Relaxed point defects in HgS (F-43m)

Each is one defect in a periodic cell, named by the atoms that it adds and removes. Nearby atoms may have rearranged, and its site needn't be the most stable one. Unless it was free, the lattice is the bulk crystal's, which may come from another functional.

One S vacancy (Hg27S26), loosely relaxed in r2SCAN+rVV10:
53
Lattice="-8.8424 0 8.8424 0 8.8424 8.8424 -8.8424 8.8424 0" pbc="T T T"
Hg -5.881 3.012 2.964
Hg -0.322 3.269 3.26
S -7.378 7.402 4.314
S -4.389 4.422 4.447
S -10.319 10.227 4.425
Hg -5.919 6.026 5.793
Hg -8.771 8.791 5.914
Hg -2.954 8.829 5.887
Hg -11.792 11.742 5.891
S -7.402 4.413 7.295
S -10.346 13.265 7.344
S -10.321 7.325 7.366
S -4.431 7.343 7.391
S -13.261 10.229 7.365
S -7.38 10.316 7.37
Hg -5.583 3.272 8.518
Hg -5.896 8.897 8.842
Hg -8.861 11.857 8.82
Hg -8.821 5.905 8.854
Hg -11.773 8.797 8.913
Hg -11.701 14.857 8.887
Hg -17.157 9.193 9.375
S -10.38 4.411 10.279
S -13.369 7.403 10.309
S -7.367 7.359 10.318
S -10.312 10.315 10.304
S -4.418 10.318 10.332
S -7.367 13.247 10.317
S -10.205 16.243 10.324
S -13.201 13.246 10.35
Hg -15.265 9.179 11.258
Hg -2.974 8.787 11.71
Hg -5.924 5.899 11.771
Hg -11.881 6.021 11.752
Hg -8.841 8.897 11.791
Hg -8.9 14.68 11.844
Hg -11.871 11.65 11.892
S -13.429 10.064 13.094
S -10.295 7.342 13.251
S -7.354 10.318 13.269
S -10.341 13.129 13.298
S -16.18 13.246 13.334
S -13.26 16.162 13.267
Hg -5.977 8.784 14.713
Hg -14.63 11.65 14.653
Hg -11.792 14.719 14.735
Hg -8.96 11.64 14.829
Hg -17.651 14.859 14.833
S -13.229 13.129 16.187
S -16.204 16.241 16.324
S -10.137 10.046 16.395
Hg -11.702 11.641 17.571
Hg -14.683 14.681 17.628

One S vacancy (Hg27S26, charge +2), relaxed in HSE06:
53
Lattice="-8.8424 0 8.8424 0 8.8424 8.8424 -8.8424 8.8424 0" pbc="T T T"
Hg -5.862 2.982 2.974
Hg -0.336 3.302 3.281
Hg -5.557 8.509 3.282
S -4.403 4.419 4.428
S -7.42 7.347 4.418
S -10.314 10.263 4.422
Hg -11.792 5.915 5.884
Hg -5.919 5.914 5.884
Hg -11.787 11.781 5.887
Hg -8.837 8.878 5.959
Hg -5.918 11.789 5.967
S -7.415 4.409 7.349
S -10.323 7.347 7.358
S -4.406 7.337 7.353
S -13.253 10.263 7.36
S -7.364 10.295 7.396
S -10.328 13.267 7.351
Hg -5.554 3.3 8.493
Hg -0.341 8.509 8.496
Hg -8.826 5.972 8.841
Hg -5.872 8.824 8.811
Hg -11.724 8.879 8.848
Hg -8.876 11.829 8.8
Hg -3.026 11.791 8.863
Hg -5.924 14.671 8.858
Hg -11.793 14.758 8.87
S -10.321 4.411 10.262
S -13.263 7.347 10.259
S -7.366 7.37 10.31
S -10.28 10.295 10.312
S -4.448 10.294 10.31
S -7.365 13.199 10.312
S -13.25 13.249 10.361
S -10.311 16.189 10.365
Hg -11.788 5.915 11.752
Hg -5.906 5.974 11.77
Hg -8.866 8.822 11.805
Hg -3.011 8.88 11.774
Hg -11.71 11.787 11.758
Hg -8.816 14.669 11.756
S -7.368 10.294 13.229
S -10.326 7.339 13.271
S -13.255 10.359 13.265
S -16.158 13.253 13.273
S -10.319 13.256 13.265
S -13.254 16.193 13.265
Hg -8.813 5.917 14.728
Hg -11.793 8.878 14.73
Hg -5.903 8.881 14.664
Hg -8.824 11.784 14.654
S -10.323 10.358 16.201
S -13.254 13.257 16.201
S -16.157 16.191 16.208

One S vacancy (Hg27S26), relaxed in HSE06:
53
Lattice="-8.8424 0 8.8424 0 8.8424 8.8424 -8.8424 8.8424 0" pbc="T T T"
Hg -5.883 3.012 2.962
Hg -0.322 3.274 3.261
S -7.394 7.388 4.334
S -4.394 4.424 4.442
S -10.323 10.246 4.429
Hg -5.918 6.018 5.791
Hg -8.782 8.79 5.911
Hg -2.957 8.782 5.884
Hg -11.793 11.744 5.89
S -7.397 4.418 7.306
S -10.341 13.264 7.349
S -10.322 7.325 7.365
S -4.436 7.342 7.393
S -13.257 10.247 7.361
S -7.384 10.308 7.368
Hg -5.582 3.277 8.519
Hg -5.9 8.901 8.847
Hg -8.858 11.855 8.824
Hg -8.823 5.906 8.853
Hg -11.775 8.795 8.902
Hg -11.697 14.85 8.883
Hg -17.18 9.157 9.352
S -10.37 4.416 10.286
S -13.349 7.389 10.292
S -7.367 7.358 10.318
S -10.314 10.308 10.3
S -4.418 10.309 10.336
S -7.367 13.245 10.318
S -13.209 13.252 10.345
S -10.226 16.228 10.342
Hg -15.242 9.146 11.281
Hg -2.971 8.784 11.722
Hg -5.921 5.9 11.773
Hg -11.883 6.014 11.754
Hg -8.836 8.901 11.786
Hg -8.897 14.679 11.843
Hg -11.859 11.665 11.87
S -13.415 10.108 13.109
S -10.292 7.342 13.248
S -7.35 10.31 13.27
S -10.338 13.139 13.292
S -16.185 13.252 13.325
S -13.259 16.16 13.269
Hg -5.965 8.782 14.716
Hg -14.652 11.665 14.665
Hg -11.791 14.715 14.736
Hg -8.937 11.657 14.816
Hg -17.655 14.852 14.838
S -13.234 13.139 16.191
S -16.186 16.227 16.303
S -10.151 10.093 16.38
Hg -11.715 11.658 17.595
Hg -14.684 14.68 17.63

One S vacancy (Hg27S26, charge +1, atomic moments summing to 0.6 μB), relaxed in HSE06:
53
Lattice="-8.8424 0 8.8424 0 8.8424 8.8424 -8.8424 8.8424 0" pbc="T T T"
Hg -5.869 2.976 2.966
Hg -0.323 3.29 3.268
Hg -5.576 8.527 3.264
S -4.405 4.415 4.427
S -7.418 7.353 4.414
S -10.307 10.26 4.416
Hg -11.791 5.912 5.886
Hg -5.921 5.91 5.884
Hg -11.786 11.774 5.887
Hg -8.833 8.873 5.956
Hg -5.909 11.786 5.961
S -7.419 4.403 7.356
S -10.323 7.348 7.358
S -4.41 7.34 7.355
S -13.258 10.26 7.367
S -7.364 10.299 7.391
S -10.325 13.262 7.353
Hg -5.569 3.289 8.505
Hg -0.324 8.529 8.513
Hg -8.827 5.97 8.841
Hg -5.878 8.831 8.816
Hg -8.868 11.823 8.807
Hg -11.727 8.873 8.853
Hg -3.02 11.791 8.856
Hg -5.919 14.675 8.855
Hg -11.794 14.753 8.869
S -10.314 4.405 10.258
S -13.267 7.352 10.264
S -7.365 7.369 10.311
S -10.284 10.299 10.312
S -4.445 10.297 10.31
S -7.364 13.208 10.312
S -13.257 13.242 10.363
S -10.308 16.193 10.362
Hg -11.787 5.91 11.752
Hg -5.904 5.969 11.77
Hg -8.86 8.83 11.799
Hg -3.007 8.875 11.771
Hg -11.717 11.785 11.766
Hg -8.819 14.673 11.76
S -7.368 10.298 13.233
S -10.323 7.343 13.268
S -13.265 10.36 13.256
S -16.154 13.246 13.266
S -10.322 13.261 13.266
S -13.252 16.193 13.265
Hg -8.813 5.913 14.727
Hg -11.793 8.882 14.731
Hg -5.905 8.876 14.667
Hg -8.832 11.784 14.658
S -10.314 10.363 16.211
S -13.252 13.26 16.2
S -16.159 16.197 16.212

Hg in place of one S atom (Hg28S26, charge -2), loosely relaxed in r2SCAN+rVV10:
54
Lattice="-8.8424 0 8.8424 0 8.8424 8.8424 -8.8424 8.8424 0" pbc="T T T"
Hg -2.756 2.768 0.023
Hg -8.321 8.806 0.515
Hg -5.912 2.99 2.941
Hg -0.354 3.273 3.487
S -7.45 7.377 4.31
S -4.432 4.433 4.419
S -10.36 10.176 4.491
Hg -5.847 6.167 5.741
Hg -3 2.937 5.846
Hg -5.805 11.593 5.809
Hg -8.801 8.684 5.988
Hg -8.836 2.766 6.082
S -7.263 4.493 7.186
S -4.381 7.464 7.306
S -13.207 10.195 7.342
S -10.357 13.247 7.321
S -10.283 7.188 7.441
S -7.415 10.284 7.387
Hg -5.381 3.325 8.464
Hg -2.893 6.081 8.744
Hg -5.913 8.829 8.836
Hg -8.866 11.877 8.825
Hg -8.78 5.661 8.93
Hg -11.731 8.714 8.916
Hg -7.688 2.751 9.998
S -7.366 7.291 10.322
S -13.393 7.389 10.271
S -10.294 10.285 10.29
S -7.377 13.262 10.316
S -4.439 10.268 10.351
S -13.079 13.292 10.357
S -10.29 16.104 10.386
S -10.492 4.471 10.457
Hg -15.305 9.194 11.27
Hg -11.838 17.574 11.733
Hg -11.941 6.155 11.838
Hg -8.847 8.817 11.786
Hg -14.746 14.65 11.769
Hg -11.896 11.577 11.888
Hg -8.96 14.59 11.936
S -13.547 10.016 13.001
S -10.39 7.464 13.313
S -7.339 10.265 13.259
S -13.233 16.082 13.304
S -10.332 12.994 13.354
S -16.164 13.297 13.44
Hg -14.792 17.582 14.711
Hg -8.927 6.086 14.777
Hg -11.774 9.339 14.764
Hg -11.77 14.615 14.767
S -13.178 12.994 16.218
S -16.138 16.096 16.247
S -10.017 10.021 16.516
Hg -14.583 14.597 17.591

Hg in place of one S atom (Hg28S26), loosely relaxed in r2SCAN+rVV10:
54
Lattice="-8.8424 0 8.8424 0 8.8424 8.8424 -8.8424 8.8424 0" pbc="T T T"
Hg -2.859 2.878 0.069
Hg -5.879 3.012 2.971
Hg -8.711 5.821 3.193
Hg -0.231 3.193 3.35
S -7.251 7.509 4.298
S -4.366 4.373 4.46
S -10.255 10.162 4.481
Hg -5.853 6.066 5.748
Hg -11.752 5.882 5.948
Hg -11.772 11.686 5.88
Hg -8.767 2.871 5.994
Hg -8.699 8.67 5.991
S -7.271 4.485 7.302
S -10.35 13.265 7.327
S -4.393 7.351 7.392
S -13.203 10.192 7.422
S -7.381 10.338 7.39
S -10.289 7.311 7.46
Hg -5.504 3.215 8.606
Hg -9.063 17.102 8.626
Hg -5.91 8.848 8.803
Hg -8.858 11.89 8.819
Hg -8.79 5.814 8.899
Hg -2.999 5.899 8.864
Hg -14.497 5.855 9.016
Hg -11.76 8.702 9.042
Hg -8.168 2.158 9.451
S -7.358 7.354 10.335
S -10.289 10.346 10.311
S -4.441 10.285 10.334
S -7.367 13.26 10.331
S -10.365 4.455 10.425
S -13.44 7.546 10.5
S -13.179 13.203 10.459
S -10.309 16.054 10.473
Hg -15.36 9.64 11.319
Hg -5.873 5.962 11.786
Hg -11.916 6.05 11.782
Hg -8.899 8.837 11.792
Hg -2.986 8.86 11.772
Hg -11.772 11.626 11.996
S -13.394 10.089 13.14
S -7.355 10.282 13.247
S -10.311 7.345 13.296
S -16.056 13.197 13.332
S -13.221 16.176 13.324
S -10.284 13.167 13.368
Hg -8.81 5.883 14.659
Hg -5.92 8.87 14.728
Hg -11.837 8.996 14.712
Hg -14.529 11.634 14.766
S -16.063 16.044 16.216
S -10.276 10.19 16.257
S -13.193 13.181 16.276

Hg in place of one S atom (Hg28S26, charge +2), relaxed in r2SCAN+rVV10:
54
Lattice="-8.8424 0 8.8424 0 8.8424 8.8424 -8.8424 8.8424 0" pbc="T T T"
Hg -5.868 2.99 2.987
Hg -0.293 3.257 3.249
Hg -5.6 8.535 3.253
S -4.403 4.431 4.438
S -7.448 7.354 4.427
S -10.321 10.264 4.441
Hg -2.955 2.951 5.899
Hg -11.783 5.907 5.911
Hg -5.917 5.937 5.882
Hg -2.961 8.823 5.898
Hg -8.849 8.885 5.986
Hg -5.909 11.79 5.962
S -7.417 4.415 7.353
S -10.318 7.338 7.379
S -4.424 7.334 7.385
S -13.258 10.264 7.373
S -7.364 10.304 7.407
S -10.335 13.275 7.364
Hg -5.602 3.262 8.561
Hg -0.296 8.528 8.559
Hg -11.714 8.888 8.848
Hg -5.89 8.852 8.841
Hg -8.881 11.831 8.805
Hg -8.816 5.961 8.865
Hg -3.003 11.773 8.865
Hg -5.921 14.647 8.859
Hg -11.786 14.775 8.883
S -13.274 7.354 10.243
S -10.332 4.413 10.271
S -7.365 7.374 10.33
S -10.283 10.304 10.325
S -4.45 10.301 10.329
Hg -16.222 10.37 10.314
S -7.371 13.191 10.323
S -13.245 13.259 10.384
S -10.314 16.194 10.403
Hg -11.804 5.937 11.756
Hg -5.908 5.979 11.791
Hg -8.858 8.85 11.808
Hg -3.03 8.886 11.803
Hg -11.725 11.788 11.781
Hg -8.828 14.651 11.777
S -7.365 10.299 13.244
S -10.319 7.335 13.269
S -13.251 10.352 13.284
S -10.321 13.244 13.291
S -16.158 13.259 13.293
S -13.246 16.181 13.292
Hg -8.825 5.931 14.749
Hg -5.897 8.88 14.668
Hg -8.831 11.772 14.691
S -10.33 10.337 16.206
S -13.246 13.243 16.215
S -16.14 16.19 16.222

Hg in place of one S atom (Hg28S26, charge -1, atomic moments summing to 0.6 μB), loosely relaxed in r2SCAN+rVV10:
54
Lattice="-8.8424 0 8.8424 0 8.8424 8.8424 -8.8424 8.8424 0" pbc="T T T"
Hg -8.309 8.562 0.548
Hg -5.896 2.99 2.955
Hg -0.351 3.307 3.395
S -4.411 4.424 4.435
S -7.419 7.385 4.357
S -10.331 10.227 4.489
Hg -5.852 6.103 5.764
Hg -2.961 2.96 5.888
Hg -8.797 8.736 5.979
S -7.293 4.478 7.214
S -4.405 7.424 7.348
S -10.29 7.23 7.4
S -13.201 10.221 7.356
S -7.397 10.308 7.387
S -10.341 13.277 7.36
Hg -5.435 3.295 8.511
Hg -2.906 6.059 8.809
Hg -8.857 11.863 8.837
Hg -8.796 5.737 8.895
Hg -11.708 8.734 8.894
Hg -5.908 8.867 8.85
Hg -7.89 2.559 9.796
S -7.383 7.327 10.31
S -13.34 7.393 10.27
S -10.308 10.31 10.298
S -4.422 10.299 10.341
S -7.366 13.263 10.326
S -10.49 4.485 10.389
S -13.141 13.289 10.378
S -10.31 16.111 10.449
Hg -15.269 9.106 11.279
Hg -5.933 5.876 11.77
Hg -11.936 6.114 11.841
Hg -3.007 8.812 11.785
Hg -8.842 8.87 11.784
Hg -11.881 11.624 11.897
Hg -8.89 14.597 11.96
S -13.484 10.044 13.049
S -10.342 7.423 13.288
S -7.353 10.3 13.273
S -13.241 16.11 13.297
S -10.327 13.032 13.354
S -16.168 13.286 13.396
Hg -14.647 11.62 14.649
Hg -5.919 8.805 14.69
Hg -11.79 9.115 14.742
Hg -8.891 6.054 14.796
Hg -11.782 14.643 14.756
Hg -8.883 11.617 14.939
S -13.187 13.03 16.203
S -16.092 16.11 16.232
S -10.084 9.983 16.452
Hg -11.604 11.613 17.647
Hg -14.572 14.596 17.644

Hg in place of one S atom (Hg28S26, charge +2), relaxed in HSE06:
54
Lattice="-8.8424 0 8.8424 0 8.8424 8.8424 -8.8424 8.8424 0" pbc="T T T"
Hg -5.87 2.985 2.984
Hg -0.309 3.274 3.263
Hg -5.58 8.519 3.272
S -4.407 4.427 4.436
S -7.429 7.348 4.434
S -10.324 10.276 4.444
Hg -2.954 2.953 5.9
Hg -11.785 5.904 5.909
Hg -5.911 5.928 5.888
Hg -2.957 8.825 5.9
Hg -8.845 8.881 5.977
Hg -5.909 11.787 5.958
S -7.408 4.421 7.352
S -10.319 7.345 7.377
S -4.423 7.341 7.384
S -13.254 10.276 7.369
S -7.366 10.304 7.403
S -10.332 13.272 7.368
Hg -5.587 3.278 8.545
Hg -0.318 8.514 8.538
Hg -5.889 8.848 8.842
Hg -11.722 8.884 8.85
Hg -8.876 11.829 8.812
Hg -8.82 5.96 8.861
Hg -3.001 11.775 8.864
Hg -5.919 14.658 8.86
Hg -11.789 14.768 8.88
S -10.334 4.42 10.279
S -13.266 7.349 10.261
S -7.367 7.371 10.329
S -10.289 10.304 10.324
S -4.443 10.302 10.329
Hg -16.222 10.366 10.313
S -7.37 13.206 10.325
S -13.244 13.263 10.375
S -10.319 16.189 10.388
Hg -11.799 5.929 11.763
Hg -5.909 5.974 11.792
Hg -8.857 8.847 11.808
Hg -3.022 8.882 11.802
Hg -11.729 11.785 11.783
Hg -8.828 14.661 11.779
S -7.365 10.3 13.25
S -10.318 7.341 13.268
S -13.245 10.342 13.289
S -10.32 13.246 13.286
S -16.167 13.264 13.295
S -13.25 16.186 13.289
Hg -8.829 5.925 14.746
Hg -5.898 8.877 14.677
Hg -8.831 11.775 14.692
S -10.334 10.333 16.201
S -13.25 13.245 16.215
S -16.157 16.186 16.216

Hg in place of one S atom (Hg28S26, charge +1, atomic moments summing to 0.6 μB), relaxed in HSE06:
54
Lattice="-8.8424 0 8.8424 0 8.8424 8.8424 -8.8424 8.8424 0" pbc="T T T"
Hg -5.878 2.982 2.975
Hg -5.659 8.607 3.191
Hg -0.307 3.274 3.259
S -4.406 4.413 4.44
S -7.411 7.34 4.438
S -10.318 10.271 4.441
Hg -11.786 5.905 5.907
Hg -5.893 5.921 5.893
Hg -2.954 8.838 5.901
Hg -11.795 11.782 5.901
Hg -5.895 11.776 5.95
Hg -8.827 8.86 5.959
S -7.408 4.419 7.356
S -4.422 7.348 7.384
S -10.319 7.352 7.376
S -13.256 10.271 7.375
S -7.371 10.305 7.398
S -10.332 13.26 7.366
Hg -5.591 3.275 8.549
Hg -0.262 8.577 8.593
Hg -5.894 8.851 8.844
Hg -8.868 11.824 8.823
Hg -2.949 5.921 8.859
Hg -8.828 5.954 8.856
Hg -11.737 8.862 8.865
Hg -2.995 11.772 8.853
Hg -5.905 14.672 8.857
S -10.333 4.418 10.281
S -13.259 7.339 10.279
S -7.367 7.365 10.328
S -10.296 10.305 10.321
S -4.44 10.303 10.33
Hg -16.223 10.359 10.313
S -7.37 13.22 10.324
S -13.243 13.26 10.372
S -10.32 16.18 10.374
Hg -11.798 5.921 11.788
Hg -5.906 5.964 11.795
Hg -8.854 8.849 11.8
Hg -3.006 8.869 11.786
Hg -11.738 11.776 11.799
Hg -8.831 14.674 11.795
S -10.316 7.348 13.269
S -13.249 10.341 13.285
S -7.364 10.301 13.252
S -10.319 13.248 13.285
S -16.17 13.26 13.296
S -13.253 16.195 13.286
Hg -8.847 5.92 14.745
Hg -5.912 8.866 14.691
Hg -8.839 11.772 14.699
S -10.325 10.337 16.21
S -13.253 13.248 16.216
S -16.169 16.178 16.216

Hg in place of one S atom (Hg28S26, charge -2), relaxed in HSE06:
54
Lattice="-8.8424 0 8.8424 0 8.8424 8.8424 -8.8424 8.8424 0" pbc="T T T"
Hg -2.773 2.782 0.037
Hg -8.34 8.81 0.496
Hg -5.91 2.985 2.945
Hg -0.367 3.285 3.484
S -7.465 7.353 4.337
S -4.433 4.434 4.418
S -10.365 10.195 4.489
Hg -2.999 2.933 5.849
Hg -5.852 6.15 5.756
Hg -5.827 11.608 5.818
Hg -8.805 8.695 5.982
Hg -8.817 2.785 6.069
S -7.267 4.487 7.217
S -4.391 7.445 7.32
S -13.211 10.21 7.336
S -10.355 13.248 7.327
S -10.29 7.2 7.426
S -7.411 10.271 7.392
Hg -5.383 3.324 8.46
Hg -2.886 6.078 8.752
Hg -5.907 8.818 8.841
Hg -8.867 11.864 8.825
Hg -8.783 5.683 8.925
Hg -11.733 8.718 8.907
Hg -7.686 2.743 10.001
S -7.362 7.291 10.328
S -13.364 7.363 10.251
S -10.295 10.274 10.291
S -7.378 13.243 10.315
S -13.096 13.293 10.346
S -10.467 4.468 10.446
S -4.437 10.26 10.354
S -10.297 16.097 10.4
Hg -15.29 9.17 11.284
Hg -11.835 17.571 11.736
Hg -11.928 6.141 11.836
Hg -8.845 8.81 11.789
Hg -14.75 14.642 11.768
Hg -11.885 11.595 11.869
Hg -8.956 14.584 11.931
S -13.544 10.069 13.003
S -10.372 7.445 13.303
S -7.336 10.259 13.26
S -10.332 13.008 13.349
S -13.239 16.083 13.298
S -16.179 13.298 13.428
Hg -14.791 17.579 14.711
Hg -8.922 6.082 14.79
Hg -11.77 9.333 14.767
Hg -11.776 14.618 14.761
S -13.184 13.007 16.214
S -16.125 16.091 16.24
S -10.015 10.079 16.516
Hg -14.589 14.59 17.593

Hg in place of one S atom (Hg28S26), relaxed in HSE06:
54
Lattice="-8.8424 0 8.8424 0 8.8424 8.8424 -8.8424 8.8424 0" pbc="T T T"
Hg -2.879 2.889 0.068
Hg -5.874 3.003 2.975
Hg -8.736 5.819 3.158
Hg -0.206 3.166 3.343
S -7.313 7.458 4.342
S -4.378 4.398 4.455
S -10.283 10.2 4.496
Hg -5.853 6.053 5.765
Hg -5.91 0.026 5.889
Hg -11.754 5.885 5.946
Hg -11.778 11.721 5.896
Hg -5.732 11.664 5.934
Hg -8.769 2.891 5.971
Hg -8.721 8.694 5.989
S -7.284 4.456 7.332
S -10.287 7.308 7.447
S -4.398 7.345 7.385
S -13.196 10.216 7.407
S -7.37 10.313 7.402
S -10.326 13.252 7.355
Hg -5.496 3.219 8.603
Hg -9.05 17.112 8.643
Hg -5.9 8.837 8.814
Hg -8.848 11.866 8.835
Hg -8.789 5.828 8.895
Hg -2.985 5.893 8.859
Hg -14.535 5.843 8.976
Hg -11.751 8.724 9.01
Hg -8.196 2.145 9.436
S -7.354 7.348 10.341
S -10.284 10.318 10.326
S -4.431 10.281 10.339
S -7.355 13.243 10.341
S -10.33 4.421 10.408
S -13.38 7.477 10.425
S -13.178 13.222 10.432
S -10.325 16.068 10.449
Hg -15.323 9.639 11.368
Hg -11.898 6.041 11.799
Hg -5.876 5.95 11.794
Hg -8.887 8.83 11.803
Hg -2.977 8.864 11.787
Hg -11.762 11.652 11.959
S -13.368 10.164 13.173
S -10.314 7.339 13.293
S -7.35 10.28 13.259
S -16.089 13.222 13.343
S -13.22 16.168 13.321
S -10.288 13.174 13.352
Hg -8.818 5.889 14.682
Hg -11.837 8.969 14.706
S -16.085 16.064 16.209
S -10.27 10.203 16.26
S -13.197 13.182 16.264

Hg in place of one S atom (Hg28S26, charge -1, atomic moments summing to 0.6 μB), relaxed in HSE06:
54
Lattice="-8.8424 0 8.8424 0 8.8424 8.8424 -8.8424 8.8424 0" pbc="T T T"
Hg -8.312 8.548 0.544
Hg -5.895 2.991 2.956
Hg -0.349 3.307 3.386
S -4.412 4.429 4.435
S -7.44 7.358 4.376
S -10.335 10.243 4.482
Hg -5.857 6.095 5.772
Hg -5.833 11.636 5.819
Hg -2.961 2.951 5.886
Hg -8.799 8.741 5.971
Hg -8.853 2.789 6.074
S -7.297 4.477 7.24
S -10.3 7.244 7.39
S -4.407 7.416 7.354
S -13.208 10.239 7.353
S -7.399 10.297 7.39
S -10.34 13.273 7.361
Hg -5.444 3.297 8.511
Hg -2.899 6.055 8.809
Hg -5.907 8.857 8.85
Hg -8.854 11.863 8.84
Hg -8.804 5.758 8.888
Hg -11.716 8.74 8.892
Hg -7.905 2.549 9.781
S -13.32 7.366 10.25
S -7.378 7.325 10.315
S -10.303 10.298 10.296
S -4.426 10.285 10.348
S -7.365 13.254 10.327
S -10.464 4.484 10.386
S -13.154 13.292 10.366
S -10.308 16.101 10.448
Hg -15.241 9.091 11.309
Hg -5.928 5.875 11.775
Hg -11.927 6.107 11.838
Hg -2.99 8.805 11.778
Hg -8.842 8.859 11.787
Hg -11.869 11.638 11.868
Hg -8.9 14.586 11.962
S -13.461 10.092 13.074
S -10.337 7.415 13.286
S -7.344 10.286 13.269
S -13.242 16.12 13.296
S -10.333 13.037 13.352
S -16.18 13.289 13.383
Hg -5.923 8.798 14.706
Hg -11.787 14.647 14.75
Hg -8.891 6.049 14.803
Hg -11.779 9.106 14.755
S -13.188 13.036 16.199
S -16.093 16.099 16.233
S -10.099 10.051 16.437
Hg -14.57 14.587 17.635
Hg -11.625 11.628 17.677

One interstitial S atom (Hg27S28, charge -2), loosely relaxed in r2SCAN+rVV10:
55
Lattice="-8.8424 0 8.8424 0 8.8424 8.8424 -8.8424 8.8424 0" pbc="T T T"
Hg -2.919 2.938 0.023
Hg -5.935 5.941 0.026
Hg -2.917 0.056 2.916
Hg -0.028 2.936 2.923
Hg -5.898 2.954 2.945
Hg -8.804 5.936 2.908
Hg -5.922 8.833 2.919
S -4.42 4.41 4.423
S -7.372 7.358 4.435
S -10.308 10.299 4.439
Hg -5.925 0.077 5.922
Hg -8.837 2.944 5.923
Hg -2.951 2.956 5.896
Hg -5.909 5.922 5.908
Hg -0.034 5.937 5.936
Hg -8.859 8.845 5.895
Hg -2.918 8.834 5.917
Hg -5.921 11.801 5.913
S -10.352 7.305 7.335
S -7.379 4.42 7.379
S -4.429 7.359 7.376
S -13.25 10.307 7.389
S -7.366 10.285 7.371
S -10.312 13.225 7.375
Hg -8.84 0.018 8.844
Hg -5.928 2.947 8.826
Hg -8.838 5.943 8.847
Hg -2.909 5.938 8.804
Hg -11.79 8.849 8.829
Hg -8.847 11.809 8.846
Hg -5.898 8.845 8.856
S -13.224 13.245 10.04
S -10.302 4.42 10.309
S -13.251 7.357 10.312
S -16.221 10.289 10.309
S -10.316 10.286 10.325
S -4.432 10.298 10.311
S -7.367 13.227 10.313
S -10.295 16.212 10.302
S -7.313 7.296 10.371
Hg -11.779 5.922 11.775
Hg -8.828 8.843 11.785
Hg -11.78 11.809 11.767
Hg -14.69 14.729 11.849
S -10.043 13.251 13.226
S -10.307 7.355 13.255
S -13.263 10.031 13.263
S -7.384 10.306 13.254
S -16.494 13.238 13.303
S -13.267 13.23 13.273
S -13.256 16.495 13.277
Hg -11.835 14.734 14.701
S -10.302 10.285 16.228
S -16.224 16.221 16.227
S -13.297 13.241 16.497

One interstitial S atom (Hg27S28), loosely relaxed in r2SCAN+rVV10:
55
Lattice="-8.8424 0 8.8424 0 8.8424 8.8424 -8.8424 8.8424 0" pbc="T T T"
Hg -8.866 8.972 0.197
Hg -8.678 5.923 2.917
Hg -5.909 2.997 2.968
Hg -11.863 9.066 3.284
S -7.305 7.415 4.443
S -4.417 4.42 4.474
S -10.159 10.415 4.458
Hg -2.88 3.007 5.887
Hg -5.895 5.945 5.906
Hg -8.995 8.688 5.939
Hg -5.915 11.721 5.916
Hg -8.866 3.11 6.116
Hg -2.961 8.726 6.057
Hg -8.862 14.511 6.209
S -10.562 7.179 7.163
S -13.21 10.164 7.212
S -7.414 10.206 7.308
S -7.352 4.537 7.522
S -4.415 7.267 7.554
S -10.404 13.16 7.609
Hg -5.848 2.832 8.556
Hg -11.686 3.11 8.836
Hg -14.707 5.933 8.799
Hg -9.066 6.093 8.847
Hg -11.848 8.751 8.78
Hg -5.697 9.131 8.772
Hg -8.832 11.633 8.898
Hg -11.68 14.917 9.154
S -12.71 12.714 9.99
S -7.613 7.758 10.134
S -10.18 9.947 10.296
S -16.11 10.415 10.346
S -7.369 13.204 10.274
S -10.256 4.457 10.412
S -13.3 7.347 10.374
S -4.321 10.425 10.368
S -10.279 16.341 10.573
Hg -6.29 6.099 11.11
S -13.917 13.018 11.682
Hg -11.791 5.976 11.834
Hg -14.648 9.02 11.846
Hg -17.452 12 11.865
Hg -11.195 11.447 11.957
Hg -8.834 8.785 12.236
S -13.513 16.29 13.042
S -10.256 13.288 13.288
S -13.098 10.269 13.38
S -7.385 10.433 13.387
S -10.292 7.203 13.479
S -16.16 13.363 13.48
Hg -12.209 14.626 14.293
Hg -6.031 8.725 14.745
S -13.266 13.243 16.195
S -10.306 10.302 16.276
S -16.308 16.234 16.344

One interstitial S atom (Hg27S28, charge -1, atomic moments summing to 0.7 μB), relaxed in r2SCAN+rVV10:
55
Lattice="-8.8424 0 8.8424 0 8.8424 8.8424 -8.8424 8.8424 0" pbc="T T T"
Hg -5.957 5.94 0.023
Hg -2.908 0.098 2.909
Hg -8.812 5.933 2.888
Hg -5.925 8.8 2.918
Hg -5.89 2.951 2.952
S -4.42 4.409 4.423
S -7.384 7.332 4.436
S -10.292 10.318 4.44
Hg -5.933 0.118 5.929
Hg -8.868 2.966 5.913
Hg -2.959 2.954 5.888
Hg -5.907 5.912 5.906
Hg -11.834 5.975 5.859
Hg -8.86 8.841 5.88
Hg -2.916 8.802 5.921
Hg -5.931 11.745 5.924
Hg -0.029 5.936 5.959
S -7.374 4.396 7.377
S -10.332 7.31 7.354
S -4.43 7.333 7.388
S -13.249 10.323 7.403
S -7.378 10.265 7.384
S -10.317 13.221 7.37
Hg -8.84 0.037 8.844
Hg -11.773 2.961 8.829
Hg -8.838 5.911 8.847
Hg -2.886 5.938 8.812
Hg -11.805 8.841 8.825
Hg -8.846 11.822 8.846
Hg -5.916 2.964 8.859
Hg -5.883 8.841 8.859
S -13.186 13.241 10.117
S -10.308 4.396 10.313
S -13.251 7.332 10.302
S -16.21 10.289 10.323
S -10.304 10.265 10.312
S -4.43 10.318 10.295
S -7.362 13.224 10.319
S -10.299 16.228 10.307
S -7.336 7.305 10.351
Hg -8.837 2.959 11.777
Hg -11.781 5.912 11.777
Hg -8.826 8.838 11.802
Hg -11.767 11.747 11.758
Hg -14.693 14.803 11.841
S -10.12 13.246 13.191
S -10.296 7.33 13.255
S -13.264 10.039 13.266
S -7.399 10.325 13.253
S -16.415 13.236 13.343
S -13.265 13.209 13.269
S -13.26 16.51 13.273
S -10.315 10.286 16.216
S -16.219 16.234 16.222
S -13.335 13.241 16.415
